Relaxed structures: Pnma Ca2Si(100) on P63mc BeO(11-20)

1 cell of Ca2Si(100) on 2 of BeO(11-20), with [010] along [1-100]; the film is strained by −2.9% and −3.2% in the plane and +2.4% along its normal. The learned potential PET-MAD placed the film on the substrate, for up to three pairs of terminations. DFT then relaxed up to 6 Å on each side of the interface, with the rest of the substrate held and the rest of the film rigid, and the same atoms of each slab alone.

The interface (48 Be, 24 Ca, 48 O and 12 Si atoms), relaxed in r2SCAN+rVV10:
132
Lattice="0 4.657 0 -8.7324 0 0 0 0 53.76" pbc="T T F"
O -5.976 0.756 7.298
O -1.61 0.756 7.298
O -8.159 3.904 7.298
O -3.793 3.904 7.298
Be -4.474 0.61 7.479
Be -0.107 0.61 7.479
Be -6.658 4.052 7.479
Be -2.291 4.052 7.479
O -8.194 1.551 8.594
Be -6.546 1.57 8.562
O -3.828 1.551 8.594
Be -2.18 1.57 8.562
Be -8.73 3.09 8.562
O -6.012 3.108 8.593
Be -4.364 3.09 8.562
O -1.646 3.108 8.593
O -6.017 0.781 9.951
Be -4.371 0.772 9.967
O -1.651 0.781 9.951
Be -0.004 0.772 9.967
O -8.2 3.877 9.952
Be -6.554 3.886 9.968
O -3.833 3.877 9.952
Be -2.188 3.886 9.968
O -8.2 1.552 11.289
Be -6.55 1.552 11.289
O -3.833 1.552 11.289
Be -2.183 1.552 11.289
O -6.017 3.105 11.289
Be -4.366 3.105 11.289
O -1.65 3.105 11.289
Be 0 3.105 11.289
O -6.017 0.776 12.633
Be -4.366 0.776 12.633
O -1.65 0.776 12.633
Be 0 0.776 12.633
O -8.2 3.881 12.633
Be -6.55 3.881 12.633
O -3.833 3.881 12.633
Be -2.183 3.881 12.633
O -8.2 1.552 13.978
Be -6.55 1.552 13.978
O -3.833 1.552 13.978
Be -2.183 1.552 13.978
O -6.017 3.105 13.978
Be -4.366 3.105 13.978
O -1.65 3.105 13.978
Be 0 3.105 13.978
O -6.017 0.776 15.322
Be -4.366 0.776 15.322
O -1.65 0.776 15.322
Be 0 0.776 15.322
O -8.2 3.881 15.322
Be -6.55 3.881 15.322
O -3.833 3.881 15.322
Be -2.183 3.881 15.322
O -8.2 1.552 16.666
Be -6.55 1.552 16.666
O -3.833 1.552 16.666
Be -2.183 1.552 16.666
O -6.017 3.105 16.666
Be -4.366 3.105 16.666
O -1.65 3.105 16.666
Be 0 3.105 16.666
Be -8.729 0.777 18.017
O -6.019 0.777 18.012
Be -4.37 0.775 17.998
O -1.647 0.776 18.009
O -8.2 3.88 18.022
Be -6.555 3.882 18.019
O -3.832 3.883 18.002
Be -2.179 3.882 18.013
Be -6.561 1.561 19.344
O -3.836 1.551 19.316
Be -2.186 1.557 19.331
Be -4.37 3.101 19.321
O -8.2 1.553 19.351
Be -8.73 3.106 19.373
O -6.022 3.116 19.371
O -1.651 3.111 19.365
O -6.018 0.793 20.721
Be -4.369 0.766 20.699
O -1.638 0.783 20.71
O -3.832 3.889 20.686
Be -2.177 3.904 20.732
Be -8.719 0.783 20.761
O -8.203 3.891 20.751
Be -6.566 3.916 20.762
Be -2.286 1.706 21.826
Be -4.471 2.942 21.796
O -3.787 1.595 21.896
Be -6.652 1.709 21.881
O -8.156 1.603 21.996
Be -0.074 2.998 22.001
O -5.975 3.112 22.063
O -1.641 3.104 22.053
Ca -2.325 3.703 24.28
Ca -5.945 3.676 24.516
Si -4.092 1.37 25.365
Si -8.491 3.705 25.763
Ca -1.287 1.379 26.455
Ca -6.592 1.375 27.253
Ca -3.578 3.713 27.749
Ca -0.054 3.712 28.737
Si -1.674 1.385 29.461
Si -6.025 3.72 29.562
Ca -4.446 1.389 30.27
Ca -7.907 1.392 31.277
Ca -2.283 3.715 31.614
Ca -5.746 3.72 32.618
Si -4.172 1.383 33.328
Si -8.537 3.714 33.45
Ca -1.381 1.392 34.154
Ca -6.651 1.387 35.159
Ca -3.54 3.72 35.497
Ca -0.081 3.717 36.503
Si -1.656 1.393 37.216
Si -6.025 3.72 37.332
Ca -4.446 1.389 38.041
Ca -7.907 1.392 39.048
Ca -2.283 3.715 39.384
Ca -5.746 3.72 40.388
Si -4.172 1.383 41.098
Si -8.537 3.714 41.22
Ca -1.397 1.385 41.886
Ca -6.654 1.386 42.946
Ca -3.575 3.713 43.369
Ca -0.201 3.714 44.212
Si -1.715 1.384 44.842
Si -6.133 3.713 45.356
Ca -4.281 1.383 46.084
Ca -7.868 1.386 46.457

The strained slab of Pnma Ca2Si(100) alone (24 Ca and 12 Si atoms), relaxed in r2SCAN+rVV10:
36
Lattice="0 4.657 0 -8.7324 0 0 0 0 35.84" pbc="T T F"
Ca -2.329 3.794 6.79
Ca -5.926 3.794 7.133
Si -4.062 1.466 7.889
Si -8.48 3.794 8.408
Ca -1.263 1.465 9.025
Ca -6.601 1.466 9.852
Ca -3.54 3.794 10.317
Ca -0.049 3.794 11.351
Si -1.673 1.465 12.047
Si -6.01 3.796 12.141
Ca -4.431 1.465 12.849
Ca -7.893 1.468 13.856
Ca -2.268 3.791 14.193
Ca -5.732 3.796 15.197
Si -4.158 1.459 15.907
Si -8.523 3.79 16.028
Ca -1.367 1.468 16.733
Ca -6.637 1.463 17.738
Ca -3.526 3.796 18.076
Ca -0.067 3.793 19.082
Si -1.641 1.469 19.794
Si -6.01 3.796 19.911
Ca -4.431 1.465 20.62
Ca -7.893 1.468 21.627
Ca -2.268 3.791 21.963
Ca -5.732 3.796 22.967
Si -4.158 1.459 23.677
Si -8.523 3.79 23.799
Ca -1.383 1.461 24.465
Ca -6.639 1.462 25.525
Ca -3.561 3.789 25.948
Ca -0.186 3.79 26.791
Si -1.701 1.46 27.421
Si -6.119 3.789 27.935
Ca -4.267 1.459 28.663
Ca -7.853 1.462 29.036
